Relaxed point defects in GaNZn2O2 (Cmc21)

Each is one defect in a periodic cell, named by the atoms that it adds and removes. Nearby atoms may have rearranged, and its site needn't be the most stable one. Unless it was free, the lattice is the bulk crystal's, which may come from another functional.

One O vacancy (Ga12N12O23Zn24, charge +2), relaxed in r2SCAN:
71
Lattice="-9.6125 0 0 -4.8062 -8.3799 0 0 0 10.4173" pbc="T T T"
Zn -8.017 -0.924 0.013
Zn -1.578 -0.926 0.012
N -9.612 -3.798 1.899
N -6.402 -3.786 1.89
N -3.212 -3.787 1.888
O -11.228 -6.468 1.997
O -8.004 -6.469 1.997
O -4.811 -6.433 1.997
O -7.995 -0.883 2.007
O -1.613 -0.885 2.004
Ga -11.215 -4.609 2.58
Ga -8.009 -4.611 2.58
Ga -4.806 -4.602 2.59
Zn -9.611 -1.929 2.565
Zn -12.853 -7.42 2.656
Zn -6.383 -7.423 2.657
Zn -6.695 -2.082 2.714
Zn -2.917 -2.081 2.709
Zn -9.617 -7.108 2.786
N -11.212 -4.6 4.495
N -8.005 -4.6 4.495
N -4.802 -4.587 4.498
O -12.816 -7.474 4.616
O -9.611 -7.509 4.636
O -6.404 -7.476 4.616
O -9.6 -1.937 4.578
O -6.397 -1.925 4.623
O -3.194 -1.925 4.623
Zn -11.244 -6.448 5.223
Zn -7.976 -6.45 5.222
Zn -4.804 -6.445 5.195
Ga -9.607 -3.781 5.187
Ga -6.399 -3.807 5.209
Ga -3.204 -3.807 5.208
Zn -4.794 -0.964 5.308
Zn -8.03 -0.924 5.262
Zn -1.555 -0.926 5.261
N -9.612 -3.796 7.103
N -6.413 -3.809 7.112
N -3.202 -3.809 7.111
O -11.228 -6.452 7.221
O -8.01 -6.453 7.221
O -4.813 -6.45 7.209
O -8.026 -0.899 7.22
O -1.584 -0.902 7.22
O -4.806 -0.911 7.296
Zn -6.463 -1.954 7.735
Zn -3.15 -1.954 7.734
Zn -12.838 -7.437 7.85
Zn -9.62 -7.395 7.817
Zn -6.402 -7.44 7.848
Ga -11.208 -4.603 7.799
Ga -8.017 -4.604 7.801
Ga -4.807 -4.612 7.794
Zn -9.612 -1.943 7.803
N -11.209 -4.588 9.718
N -8.008 -4.589 9.72
N -4.803 -4.577 9.712
O -12.819 -7.467 9.827
O -9.613 -7.464 9.845
O -6.404 -7.469 9.826
O -9.603 -1.93 9.828
O -6.427 -1.933 9.805
O -3.169 -1.935 9.806
Zn -4.798 -0.962 9.929
Zn -11.231 -6.446 10.374
Zn -7.991 -6.448 10.375
Zn -4.806 -6.44 10.385
Ga -9.608 -3.775 10.389
Ga -6.404 -3.78 10.379
Ga -3.199 -3.78 10.378

One N vacancy (Ga12N11O24Zn24, charge +3), loosely relaxed in r2SCAN:
71
Lattice="-9.6125 0 0 -4.8062 -8.3799 0 0 0 10.4173" pbc="T T T"
Zn -4.801 -0.936 0.023
N -6.405 -3.775 1.882
N -3.209 -3.773 1.883
O -4.812 -6.452 2.012
O -11.19 -6.448 1.993
O -8.044 -6.447 1.992
O -8.001 -0.935 1.981
O -4.808 -0.916 2.002
O -1.617 -0.933 1.983
Zn -12.822 -7.461 2.614
Zn -6.414 -7.46 2.616
Ga -4.806 -4.611 2.591
Zn -6.39 -1.922 2.603
Zn -3.23 -1.921 2.605
Zn -9.618 -7.487 2.669
Ga -11.544 -4.799 2.731
Ga -7.682 -4.8 2.73
Zn -9.615 -1.49 2.793
N -11.211 -4.594 4.532
N -8.008 -4.594 4.532
N -4.802 -4.579 4.499
O -12.818 -7.471 4.579
O -9.611 -7.471 4.621
O -6.405 -7.468 4.58
O -6.402 -1.926 4.601
O -3.196 -1.923 4.603
O -9.606 -1.928 4.652
Zn -11.211 -6.497 5.227
Zn -8.01 -6.496 5.229
Zn -4.802 -6.447 5.194
Ga -9.608 -3.77 5.212
Ga -6.375 -3.74 5.222
Ga -3.229 -3.737 5.223
Zn -7.952 -0.909 5.28
Zn -4.799 -0.936 5.26
Zn -1.641 -0.907 5.278
N -9.614 -3.799 7.142
N -6.401 -3.793 7.119
N -3.214 -3.792 7.12
O -11.223 -6.471 7.219
O -8.012 -6.472 7.22
O -4.812 -6.456 7.206
O -7.996 -0.901 7.231
O -4.808 -0.917 7.219
O -1.62 -0.901 7.229
Ga -11.25 -4.642 7.74
Ga -7.977 -4.642 7.74
Zn -9.615 -1.879 7.701
Zn -9.62 -7.466 7.846
Ga -4.808 -4.622 7.798
Zn -6.399 -1.931 7.799
Zn -3.22 -1.929 7.799
Zn -12.838 -7.441 7.86
Zn -6.4 -7.442 7.86
N -11.232 -4.596 9.71
N -7.989 -4.598 9.71
N -4.803 -4.59 9.718
O -12.815 -7.458 9.839
O -9.611 -7.473 9.822
O -6.408 -7.459 9.839
O -9.609 -1.899 9.817
O -6.4 -1.934 9.82
O -3.202 -1.932 9.82
Ga -9.61 -3.734 9.9
Zn -11.2 -6.467 10.359
Zn -8.021 -6.467 10.358
Zn -4.804 -6.446 10.389
Ga -6.39 -3.76 10.37
Ga -3.216 -3.757 10.371
Zn -7.977 -0.925 10.404
Zn -1.624 -0.925 10.407

One N vacancy (Ga12N11O24Zn24, charge +1), loosely relaxed in r2SCAN:
71
Lattice="-9.6125 0 0 -4.8062 -8.3799 0 0 0 10.4173" pbc="T T T"
Zn -7.988 -0.936 0.025
Zn -4.798 -0.933 0.022
Zn -1.612 -0.931 0.028
N -6.409 -3.778 1.885
N -3.203 -3.78 1.89
O -4.808 -6.459 2.005
O -11.203 -6.432 2.001
O -8.024 -6.435 2.002
O -8.027 -0.941 2.013
O -4.805 -0.902 2.004
O -1.586 -0.941 2.014
Zn -12.819 -7.452 2.634
Zn -6.409 -7.453 2.637
Zn -9.615 -7.448 2.647
Ga -11.235 -4.605 2.578
Ga -7.982 -4.613 2.583
Ga -4.809 -4.619 2.59
Zn -9.612 -1.939 2.583
Zn -6.394 -1.925 2.596
Zn -3.217 -1.925 2.596
N -11.199 -4.576 4.484
N -8.025 -4.577 4.487
N -4.805 -4.585 4.502
O -12.814 -7.472 4.607
O -9.613 -7.466 4.618
O -6.41 -7.472 4.609
O -9.608 -1.944 4.57
O -6.406 -1.923 4.609
O -3.198 -1.923 4.61
Zn -11.213 -6.446 5.188
Zn -8.009 -6.447 5.188
Zn -4.804 -6.448 5.188
Ga -9.611 -3.771 5.208
Ga -6.406 -3.767 5.186
Ga -3.203 -3.767 5.184
Zn -8.007 -0.935 5.248
Zn -4.801 -0.932 5.249
Zn -1.594 -0.935 5.248
N -9.616 -3.788 7.117
N -6.417 -3.8 7.109
N -3.2 -3.798 7.104
O -4.812 -6.456 7.211
O -11.221 -6.446 7.217
O -8.016 -6.445 7.218
O -8.02 -0.912 7.223
O -4.808 -0.909 7.221
O -1.595 -0.912 7.223
Zn -12.824 -7.444 7.84
Zn -9.619 -7.445 7.838
Zn -6.414 -7.443 7.84
Ga -11.214 -4.603 7.796
Ga -8.02 -4.602 7.797
Ga -4.808 -4.61 7.782
Zn -9.615 -1.932 7.807
Zn -6.41 -1.932 7.779
Zn -3.208 -1.932 7.779
N -11.21 -4.584 9.739
N -8.014 -4.581 9.742
N -4.805 -4.588 9.706
O -12.817 -7.475 9.826
O -9.61 -7.468 9.819
O -6.405 -7.472 9.826
O -6.4 -1.925 9.808
O -3.2 -1.926 9.809
O -9.609 -1.943 9.867
Zn -11.214 -6.462 10.38
Zn -8.006 -6.46 10.383
Zn -4.803 -6.446 10.39
Ga -9.613 -3.776 10.411
Ga -6.395 -3.763 10.382
Ga -3.214 -3.764 10.384

One N vacancy (Ga12N11O24Zn24, charge -1), loosely relaxed in r2SCAN:
71
Lattice="-9.6125 0 0 -4.8062 -8.3799 0 0 0 10.4173" pbc="T T T"
Ga -6.42 -3.761 0.003
Ga -9.649 -3.645 0.036
Zn -7.997 -0.907 0.022
Zn -4.802 -0.926 0.032
Zn -1.615 -0.906 0.027
N -6.44 -3.819 1.926
N -3.181 -3.811 1.918
O -11.2 -6.453 1.998
O -8.011 -6.475 1.995
O -4.799 -6.463 2.004
O -8.029 -0.958 2.01
O -1.59 -0.954 2.006
O -4.817 -0.929 2.013
Zn -9.623 -2.059 2.446
Zn -12.817 -7.47 2.621
Zn -9.603 -7.464 2.645
Zn -6.401 -7.474 2.627
Ga -8.055 -4.658 2.62
Ga -11.164 -4.624 2.595
Ga -4.808 -4.631 2.604
Zn -6.407 -1.949 2.6
Zn -3.21 -1.936 2.59
N -11.199 -4.586 4.511
N -7.999 -4.603 4.535
N -4.8 -4.589 4.519
O -9.6 -1.984 4.485
O -12.809 -7.474 4.596
O -9.606 -7.477 4.623
O -6.396 -7.477 4.605
O -6.398 -1.945 4.616
O -3.204 -1.939 4.608
Zn -11.207 -6.46 5.191
Zn -7.997 -6.474 5.21
Zn -4.798 -6.457 5.191
Ga -9.597 -3.784 5.204
Ga -6.398 -3.78 5.22
Ga -3.197 -3.775 5.195
Zn -8.021 -0.952 5.19
Zn -1.573 -0.959 5.184
Zn -4.799 -0.943 5.253
N -9.616 -3.766 7.114
N -6.42 -3.792 7.144
N -3.2 -3.793 7.12
O -11.213 -6.432 7.219
O -8.018 -6.427 7.241
O -4.806 -6.44 7.217
O -8.002 -0.896 7.168
O -4.807 -0.908 7.227
O -1.607 -0.898 7.161
Zn -12.818 -7.442 7.833
Zn -9.616 -7.442 7.842
Zn -6.411 -7.445 7.831
Ga -11.205 -4.588 7.808
Ga -8.035 -4.584 7.83
Ga -4.807 -4.598 7.807
Zn -9.615 -1.891 7.764
Zn -6.416 -1.917 7.796
Zn -3.195 -1.919 7.785
N -11.206 -4.555 9.743
N -4.815 -4.57 9.732
O -9.616 -7.464 9.82
O -12.809 -7.444 9.817
O -6.42 -7.443 9.811
N -8.06 -4.536 9.769
O -6.408 -1.923 9.826
O -3.207 -1.923 9.813
O -9.61 -1.841 9.765
Zn -11.204 -6.434 10.381
Zn -8.02 -6.432 10.389
Zn -4.809 -6.444 10.393
Ga -3.209 -3.757 10.412

One N vacancy (Ga12N11O24Zn24, charge +2, atomic moments summing to 0.6 μB), relaxed in r2SCAN:
71
Lattice="-9.6125 0 0 -4.8062 -8.3799 0 0 0 10.4173" pbc="T T T"
Zn -7.981 -0.932 0.009
Zn -4.801 -0.935 0.021
Zn -1.62 -0.93 0.012
N -6.402 -3.777 1.882
N -3.211 -3.776 1.882
O -4.809 -6.459 2.005
O -11.198 -6.445 1.998
O -8.03 -6.446 1.998
O -8.003 -0.926 1.998
O -4.807 -0.907 2.001
O -1.613 -0.927 1.999
Zn -12.817 -7.444 2.632
Zn -6.412 -7.445 2.634
Ga -11.356 -4.682 2.631
Ga -7.863 -4.687 2.636
Ga -4.806 -4.623 2.593
Zn -6.388 -1.926 2.599
Zn -3.23 -1.925 2.599
Zn -9.616 -7.466 2.658
Zn -9.614 -1.676 2.701
N -11.203 -4.58 4.502
N -8.018 -4.582 4.506
N -4.804 -4.584 4.501
O -12.815 -7.471 4.598
O -9.611 -7.468 4.62
O -6.407 -7.472 4.6
O -9.606 -1.933 4.619
O -6.403 -1.925 4.605
O -3.197 -1.922 4.606
Zn -11.212 -6.463 5.198
Zn -8.008 -6.466 5.201
Zn -4.803 -6.448 5.192
Ga -9.61 -3.771 5.212
Ga -6.391 -3.756 5.198
Ga -3.214 -3.754 5.194
Zn -7.978 -0.922 5.266
Zn -4.8 -0.933 5.254
Zn -1.617 -0.923 5.268
N -9.615 -3.793 7.129
N -6.412 -3.798 7.111
N -3.205 -3.796 7.108
O -11.221 -6.455 7.213
O -8.015 -6.457 7.215
O -4.812 -6.458 7.208
O -8.012 -0.911 7.229
O -4.809 -0.913 7.221
O -1.605 -0.911 7.231
Zn -9.62 -7.454 7.839
Zn -12.828 -7.443 7.844
Zn -6.409 -7.443 7.846
Ga -11.228 -4.62 7.77
Ga -8.003 -4.621 7.772
Ga -4.808 -4.617 7.785
Zn -9.616 -1.913 7.769
Zn -6.405 -1.933 7.789
Zn -3.215 -1.932 7.789
N -11.227 -4.599 9.728
N -7.997 -4.6 9.731
N -4.805 -4.592 9.707
O -12.819 -7.472 9.827
O -9.611 -7.471 9.819
O -6.404 -7.471 9.829
O -6.401 -1.932 9.814
O -3.202 -1.93 9.814
O -9.609 -1.933 9.858
Ga -9.612 -3.772 10.174
Zn -11.212 -6.476 10.376
Zn -8.01 -6.477 10.377
Zn -4.804 -6.449 10.388
Ga -6.388 -3.763 10.377
Ga -3.221 -3.761 10.376

One Zn vacancy (Ga12N12O24Zn23, charge -2), loosely relaxed in r2SCAN:
71
Lattice="-9.6125 0 0 -4.8062 -8.3799 0 0 0 10.4173" pbc="T T T"
Zn -7.935 -0.944 0.022
Zn -1.662 -0.941 0.017
N -9.617 -3.796 1.903
N -6.416 -3.8 1.89
N -3.205 -3.799 1.888
O -11.233 -6.439 2.021
O -8.005 -6.44 2.019
O -4.811 -6.445 2.022
O -8.026 -0.9 2.014
O -1.588 -0.898 2.013
O -4.808 -0.912 2.407
Zn -6.397 -1.926 2.518
Zn -3.217 -1.926 2.518
Zn -12.817 -7.444 2.636
Zn -9.619 -7.433 2.594
Zn -6.421 -7.442 2.633
Ga -11.225 -4.599 2.581
Ga -8.009 -4.6 2.58
Ga -4.81 -4.587 2.576
Zn -9.616 -1.931 2.565
N -11.213 -4.582 4.505
N -8.01 -4.581 4.503
N -4.806 -4.578 4.501
O -12.821 -7.468 4.62
O -6.402 -7.466 4.618
O -9.61 -7.409 4.629
O -9.608 -1.927 4.603
O -6.445 -1.946 4.616
O -3.155 -1.946 4.612
Zn -4.799 -0.927 5.088
Zn -11.209 -6.441 5.202
Zn -8.011 -6.439 5.201
Zn -4.804 -6.437 5.189
Ga -9.61 -3.771 5.194
Ga -6.411 -3.765 5.194
Ga -3.198 -3.765 5.192
Zn -8.002 -0.94 5.255
Zn -1.597 -0.938 5.254
N -9.617 -3.794 7.115
N -6.41 -3.802 7.106
N -3.207 -3.801 7.104
O -4.808 -0.912 7.102
O -11.221 -6.461 7.214
O -8.014 -6.461 7.214
O -4.811 -6.459 7.212
O -8.02 -0.907 7.219
O -1.595 -0.904 7.218
Ga -11.223 -4.615 7.807
Ga -8.01 -4.614 7.805
Ga -4.808 -4.603 7.798
Zn -9.616 -1.931 7.828
Zn -6.37 -1.918 7.826
Zn -3.25 -1.916 7.825
Zn -9.619 -7.522 7.918
Zn -12.815 -7.449 7.861
Zn -6.421 -7.447 7.861
N -11.213 -4.605 9.721
N -8.012 -4.605 9.718
N -4.806 -4.591 9.712
O -12.833 -7.465 9.833
O -6.389 -7.461 9.834
O -9.609 -7.41 9.816
O -6.501 -1.991 9.757
O -3.096 -1.988 9.753
O -9.607 -1.921 9.836
Zn -11.175 -6.485 10.384
Zn -8.046 -6.483 10.381
Zn -4.803 -6.435 10.401
Ga -9.612 -3.776 10.389
Ga -6.408 -3.738 10.373
Ga -3.204 -3.733 10.371

One Zn vacancy (Ga12N12O24Zn23, charge -1, atomic moments summing to 0.9 μB), relaxed in r2SCAN:
71
Lattice="-9.6125 0 0 -4.8062 -8.3799 0 0 0 10.4173" pbc="T T T"
Zn -7.974 -0.947 0.029
Zn -1.672 -0.95 0.029
N -9.613 -3.796 1.902
N -6.412 -3.799 1.898
N -3.204 -3.799 1.895
O -11.226 -6.44 2.007
O -7.999 -6.439 2.005
O -4.807 -6.449 2.017
O -8.025 -0.904 2.011
O -1.588 -0.903 2.013
O -4.809 -0.906 2.372
Zn -6.397 -1.922 2.532
Zn -3.221 -1.923 2.526
Zn -12.813 -7.448 2.637
Zn -9.618 -7.429 2.608
Zn -6.413 -7.448 2.639
Ga -11.222 -4.601 2.586
Ga -8.009 -4.599 2.592
Ga -4.803 -4.596 2.586
Zn -9.616 -1.931 2.581
N -11.214 -4.584 4.507
N -8.01 -4.585 4.51
N -4.805 -4.58 4.507
O -12.818 -7.47 4.619
O -6.401 -7.468 4.62
O -9.608 -7.412 4.635
O -9.608 -1.928 4.611
O -6.442 -1.946 4.618
O -3.16 -1.945 4.614
Zn -4.799 -0.929 5.089
Zn -11.213 -6.442 5.197
Zn -8.005 -6.443 5.196
Zn -4.802 -6.441 5.187
Ga -9.613 -3.771 5.193
Ga -6.409 -3.766 5.193
Ga -3.199 -3.763 5.194
Zn -8.004 -0.939 5.253
Zn -1.599 -0.939 5.252
N -9.616 -3.797 7.118
N -6.413 -3.804 7.112
N -3.209 -3.801 7.11
O -4.815 -0.911 7.116
O -11.219 -6.462 7.218
O -8.008 -6.462 7.22
O -4.808 -6.459 7.215
O -8.019 -0.911 7.222
O -1.6 -0.909 7.22
Zn -12.816 -7.451 7.849
Ga -11.223 -4.616 7.8
Ga -8.014 -4.617 7.794
Ga -4.807 -4.609 7.797
Zn -9.618 -1.931 7.814
Zn -6.376 -1.92 7.802
Zn -3.243 -1.919 7.823
Zn -9.61 -7.508 7.863
Zn -6.409 -7.454 7.852
N -11.217 -4.602 9.719
N -8.01 -4.612 9.72
N -4.802 -4.597 9.714
O -6.548 -2.012 9.742
O -12.82 -7.468 9.832
O -6.386 -7.468 9.832
O -9.597 -7.315 9.775
O -3.119 -1.977 9.757
O -9.617 -1.927 9.832
Zn -11.205 -6.471 10.39
Zn -7.999 -6.485 10.4
Zn -4.797 -6.443 10.406
Ga -9.618 -3.767 10.398
Ga -6.381 -3.745 10.398
Ga -3.207 -3.72 10.384

One Ga vacancy (Ga11N12O24Zn24, charge -3), loosely relaxed in r2SCAN:
71
Lattice="-9.6125 0 0 -4.8062 -8.3799 0 0 0 10.4173" pbc="T T T"
Zn -8.027 -0.972 0.035
Zn -4.796 -0.96 0.043
Zn -1.566 -0.977 0.036
N -6.405 -3.796 1.897
N -3.214 -3.799 1.898
O -11.221 -6.468 2.023
O -8.02 -6.468 2.022
O -4.814 -6.451 2.007
N -9.616 -3.787 2.02
O -7.996 -0.888 2.035
O -4.806 -0.914 2.031
O -1.617 -0.891 2.035
Ga -11.18 -4.582 2.541
Ga -8.05 -4.582 2.537
Zn -9.612 -1.965 2.505
Zn -12.824 -7.427 2.626
Zn -9.621 -7.435 2.628
Zn -6.42 -7.428 2.624
Ga -4.811 -4.6 2.565
Zn -6.423 -1.947 2.567
Zn -3.192 -1.949 2.569
N -11.238 -4.607 4.499
N -7.984 -4.605 4.497
N -4.804 -4.598 4.493
O -12.825 -7.476 4.615
O -9.613 -7.488 4.614
O -6.401 -7.478 4.612
O -9.605 -1.913 4.615
O -6.4 -1.925 4.601
O -3.201 -1.926 4.602
Ga -9.61 -3.786 5.135
Zn -11.216 -6.446 5.191
Zn -8.007 -6.445 5.189
Zn -4.807 -6.449 5.209
Ga -6.405 -3.785 5.182
Ga -3.201 -3.786 5.184
Zn -8.013 -0.946 5.255
Zn -4.799 -0.949 5.255
Zn -1.584 -0.947 5.253
N -9.613 -3.811 7.055
N -6.399 -3.783 7.084
N -3.216 -3.785 7.087
O -11.221 -6.487 7.186
O -8.019 -6.487 7.184
O -4.812 -6.463 7.232
O -7.995 -0.897 7.209
O -4.806 -0.912 7.225
O -1.617 -0.898 7.208
Ga -11.205 -4.6 7.83
Ga -8.021 -4.601 7.829
Ga -4.809 -4.593 7.813
Zn -6.423 -1.942 7.81
Zn -3.191 -1.943 7.81
Zn -12.811 -7.449 7.917
Zn -9.621 -7.435 7.865
Zn -6.431 -7.449 7.916
Zn -9.614 -2.003 7.86
N -11.297 -4.636 9.659
N -7.915 -4.64 9.656
N -4.804 -4.567 9.721
O -9.602 -1.659 9.711
O -9.616 -7.508 9.835
O -6.387 -1.919 9.823
O -3.209 -1.921 9.821
O -12.789 -7.46 9.877
O -6.439 -7.464 9.875
Zn -11.163 -6.37 10.391
Zn -8.069 -6.37 10.39
Zn -4.811 -6.443 10.362
Ga -6.452 -3.801 10.374
Ga -3.152 -3.804 10.376

One Ga vacancy (Ga11N12O24Zn24, charge -2, atomic moments summing to 0.7 μB), loosely relaxed in r2SCAN:
71
Lattice="-9.6125 0 0 -4.8062 -8.3799 0 0 0 10.4173" pbc="T T T"
Zn -8.037 -0.964 0.036
Zn -1.563 -0.97 0.036
Zn -4.799 -0.942 0.049
N -6.405 -3.796 1.912
N -3.208 -3.797 1.908
O -11.221 -6.471 2.02
O -8.011 -6.47 2.022
O -4.811 -6.451 2.013
N -9.611 -3.806 1.979
O -7.998 -0.895 2.03
O -4.806 -0.913 2.03
O -1.613 -0.898 2.029
Ga -11.175 -4.59 2.547
Zn -9.611 -1.979 2.489
Zn -12.824 -7.437 2.632
Zn -9.617 -7.437 2.635
Zn -6.412 -7.44 2.633
Ga -8.051 -4.589 2.551
Ga -4.807 -4.603 2.579
Zn -6.422 -1.939 2.583
Zn -3.192 -1.941 2.582
N -11.235 -4.601 4.501
N -7.987 -4.601 4.504
N -4.806 -4.595 4.502
O -12.823 -7.473 4.617
O -9.611 -7.481 4.618
O -6.4 -7.475 4.617
O -9.604 -1.918 4.599
O -6.398 -1.925 4.61
O -3.202 -1.924 4.608
Ga -9.611 -3.778 5.133
Zn -11.217 -6.446 5.186
Zn -8.004 -6.447 5.187
Zn -4.805 -6.45 5.207
Ga -6.406 -3.779 5.185
Ga -3.203 -3.779 5.181
Zn -8.016 -0.945 5.245
Zn -1.579 -0.948 5.243
Zn -4.799 -0.943 5.254
N -9.62 -3.799 7.063
N -6.401 -3.786 7.098
N -3.221 -3.785 7.091
O -11.222 -6.474 7.193
O -8.018 -6.47 7.197
O -4.814 -6.463 7.234
O -7.995 -0.899 7.203
O -4.807 -0.912 7.226
O -1.621 -0.899 7.202
Ga -11.211 -4.599 7.787
Ga -8.029 -4.594 7.786
Ga -4.81 -4.601 7.805
Zn -9.617 -1.976 7.846
Zn -6.423 -1.934 7.806
Zn -3.195 -1.936 7.805
Zn -12.816 -7.457 7.902
Zn -6.427 -7.457 7.903
Zn -9.621 -7.439 7.851
N -11.352 -4.671 9.641
N -7.864 -4.67 9.642
N -4.807 -4.582 9.722
O -9.605 -1.681 9.712
O -9.612 -7.49 9.826
O -6.39 -1.915 9.825
O -3.213 -1.918 9.824
O -12.785 -7.451 9.868
O -6.438 -7.455 9.867
Zn -4.807 -6.456 10.382
Zn -11.168 -6.403 10.409
Zn -8.053 -6.406 10.411
Ga -6.43 -3.761 10.409
Ga -3.175 -3.766 10.405

One interstitial O atom (Ga12N12O25Zn24, charge -2), relaxed in r2SCAN:
73
Lattice="-9.6125 0 0 -4.8062 -8.3799 0 0 0 10.4173" pbc="T T T"
Ga -3.204 -3.814 0.007
Zn -11.161 -6.445 0.058
Zn -4.86 -6.445 0.058
N -9.615 -3.845 1.875
N -6.416 -3.843 1.877
N -3.209 -3.8 1.931
O -8.014 -0.902 1.88
O -4.759 -0.876 1.948
O -1.657 -0.874 1.941
O -8.017 -6.476 1.998
O -11.193 -6.441 2.076
O -4.846 -6.439 2.075
Zn -9.637 -1.935 2.38
Zn -6.395 -1.935 2.386
Zn -12.827 -7.456 2.536
Ga -11.201 -4.579 2.647
Ga -8.015 -4.618 2.589
Ga -4.83 -4.579 2.648
Zn -3.207 -1.928 2.596
Zn -9.605 -7.459 2.673
Zn -6.433 -7.46 2.676
O -9.789 -1.873 4.324
O -6.229 -1.876 4.332
N -8.012 -4.598 4.479
O -12.818 -7.433 4.559
O -9.608 -7.444 4.644
O -6.415 -7.446 4.646
N -11.176 -4.524 4.554
N -4.848 -4.523 4.555
O -3.199 -1.912 4.614
Zn -8.006 -0.919 4.9
Zn -11.208 -6.392 5.18
Zn -8.011 -6.402 5.207
Zn -4.815 -6.392 5.182
Ga -3.205 -3.762 5.202
Ga -9.493 -3.592 5.247
Ga -6.528 -3.594 5.247
Zn -4.805 -0.927 5.223
Zn -1.591 -0.929 5.227
O -8.018 -2.335 6.082
N -3.21 -3.836 7.123
O -11.245 -6.506 7.208
O -8.016 -6.533 7.226
O -4.789 -6.506 7.211
N -9.666 -3.927 7.169
N -6.366 -3.924 7.17
O -4.839 -0.971 7.199
O -1.566 -0.974 7.202
Zn -9.482 -1.999 7.705
Zn -6.529 -1.997 7.714
Zn -9.648 -7.502 7.821
Zn -6.387 -7.504 7.82
Ga -11.242 -4.66 7.813
Ga -8.016 -4.659 7.794
Ga -4.789 -4.66 7.814
Zn -3.205 -1.97 7.76
Zn -12.821 -7.344 8.01
O -8.009 -0.817 8.143
N -11.232 -4.63 9.731
N -8.01 -4.638 9.717
N -4.791 -4.631 9.731
O -9.612 -7.494 9.804
O -6.409 -7.494 9.803
O -3.198 -1.98 9.78
O -9.678 -2.017 9.875
O -6.328 -2.014 9.877
O -12.817 -7.335 10.041
Zn -8.005 -0.941 10.208
Zn -8.009 -6.487 10.396
Ga -9.62 -3.828 10.382
Ga -6.4 -3.826 10.384
Zn -4.782 -0.971 10.398
Zn -1.607 -0.972 10.392

One interstitial O atom (Ga12N12O25Zn24, charge -1, atomic moments summing to 0.9 μB), loosely relaxed in r2SCAN:
73
Lattice="-9.6125 0 0 -4.8062 -8.3799 0 0 0 10.4173" pbc="T T T"
Zn -11.154 -6.445 0.036
Zn -4.87 -6.445 0.039
Zn -4.776 -0.969 0.004
N -9.615 -3.849 1.876
N -6.416 -3.849 1.877
N -3.209 -3.808 1.899
O -8.015 -0.922 1.91
O -11.187 -6.454 2.046
O -8.019 -6.469 2.009
O -4.851 -6.455 2.047
O -4.773 -0.896 1.979
O -1.643 -0.897 1.971
Zn -9.638 -1.954 2.415
Zn -6.394 -1.954 2.413
Zn -12.825 -7.449 2.5
Ga -11.213 -4.603 2.601
Ga -8.016 -4.614 2.59
Ga -4.818 -4.603 2.602
Zn -3.207 -1.946 2.59
Zn -9.606 -7.462 2.66
Zn -6.434 -7.464 2.659
O -9.709 -1.938 4.401
O -6.302 -1.941 4.4
O -12.818 -7.42 4.512
N -11.207 -4.576 4.513
N -8.012 -4.56 4.507
N -4.816 -4.576 4.513
O -9.606 -7.466 4.635
O -6.417 -7.469 4.633
O -3.199 -1.931 4.609
Zn -8.003 -0.902 4.849
Zn -11.212 -6.435 5.178
Zn -8.01 -6.417 5.196
Zn -4.81 -6.436 5.177
Ga -3.205 -3.781 5.185
Ga -9.598 -3.703 5.201
Ga -6.423 -3.703 5.203
Zn -4.817 -0.951 5.218
Zn -1.58 -0.953 5.224
O -8.01 -1.916 6.389
N -9.651 -3.883 7.118
N -6.377 -3.885 7.12
N -3.208 -3.833 7.104
O -11.238 -6.497 7.205
O -8.019 -6.507 7.211
O -4.798 -6.498 7.204
O -4.825 -0.952 7.195
O -1.583 -0.952 7.199
Zn -9.632 -7.487 7.828
Zn -6.406 -7.486 7.827
Ga -11.226 -4.644 7.793
Ga -8.014 -4.639 7.769
Ga -4.8 -4.645 7.792
Zn -9.554 -1.97 7.755
Zn -6.462 -1.972 7.76
Zn -3.206 -1.966 7.759
Zn -12.825 -7.3 8.01
O -8.006 -0.78 8.226
N -11.223 -4.629 9.708
N -8.01 -4.628 9.694
N -4.799 -4.629 9.708
O -9.606 -7.499 9.809
O -6.418 -7.499 9.808
O -3.2 -1.975 9.779
O -9.68 -2.009 9.875
O -6.329 -2.007 9.882
O -12.819 -7.354 10.04
Zn -8.006 -0.952 10.276
Zn -8.011 -6.475 10.394
Ga -9.616 -3.826 10.38
Ga -6.403 -3.825 10.382
Ga -3.204 -3.813 10.393
Zn -1.617 -0.971 10.413
